Relaxed point defects in CaFeO3 (Imma)

Each is one defect in a periodic cell, named by the atoms that it adds and removes. Nearby atoms may have rearranged, and its site needn't be the most stable one. Unless it was free, the lattice is the bulk crystal's, which may come from another functional.

One O vacancy (Ca16Fe16O47, net moment 66 μB), relaxed in r2SCAN+U:
79
Lattice="10.6346 0 0 -5.3173 7.5006 5.377 -21.2691 -15.0011 0" pbc="T T T"
Fe -15.935 -11.257 0.014
Fe -5.334 -3.755 0.009
Fe 0.014 -3.754 0.006
Ca -2.658 -1.913 0.046
Ca 2.67 -1.855 0.044
Fe 5.317 0.004 0.016
Ca -13.308 -9.356 0.066
O -10.599 -13.159 0.405
O -15.906 -13.103 0.414
O -5.348 -5.617 0.403
O 0.1 -5.701 0.46
O -11.999 -10.966 1.311
O -9.305 -10.963 1.344
O -14.623 -10.898 1.344
O -14.623 -7.78 1.344
O -6.883 -7.836 1.254
O -6.661 -3.469 1.309
O -3.988 -3.478 1.344
O 1.329 -3.411 1.344
O 1.329 -0.351 1.344
O -3.988 -0.316 1.344
O -1.327 -0.295 1.271
O -17.246 -10.966 1.378
O -11.728 -7.836 1.435
O -1.315 -3.469 1.379
O 3.986 -0.295 1.418
O -8.076 -5.701 2.228
O -13.262 -5.617 2.285
O 2.623 1.842 2.284
O -2.704 1.898 2.275
Ca -15.937 -9.356 2.622
Ca -5.318 -1.913 2.642
Ca -0.012 -1.855 2.644
Fe -13.31 -11.257 2.674
Ca -21.335 -9.545 2.741
Fe -13.257 -7.505 2.702
Ca -15.865 -5.589 2.735
Fe -7.99 -3.754 2.682
Fe -2.642 -3.755 2.68
Fe -2.659 0.004 2.672
Fe 2.639 -0.002 2.689
Ca -5.336 1.894 2.731
Ca 0.019 1.867 2.717
Fe 2.655 3.749 2.692
Fe -18.554 -7.468 2.761
Ca -10.687 -5.588 2.771
O -18.74 -9.293 3.045
O -2.636 -1.895 3.044
O -13.264 -9.398 3.082
O -7.944 -1.835 3.124
O -19.959 -7.189 3.936
O -17.208 -7.121 4.009
O -17.252 -4.044 3.993
O -14.588 -4.032 4.02
O -9.313 0.297 4
O -1.309 0.308 3.964
O -3.987 3.455 4.01
O -1.308 3.457 3.98
O 1.295 3.469 4.045
O -14.615 -7.204 4.065
O -11.984 -7.192 4.101
O -11.985 -4.044 4.086
O -9.307 -4.046 4.056
O -3.969 0.311 4.129
O -6.719 0.379 4.056
O -6.676 3.456 4.073
O -5.349 5.665 4.942
O -10.664 -1.898 4.984
O -15.823 -1.793 5.02
O -0.022 5.606 5.021
Ca -18.591 -5.607 5.334
Ca -13.312 -5.634 5.348
Ca -13.227 -2.044 5.325
Fe -5.373 0.033 5.304
Ca -8.063 1.912 5.331
Ca -2.606 1.913 5.294
Fe -15.948 -3.751 5.374
Fe -10.671 -0.004 5.363
Fe -5.298 7.498 5.376
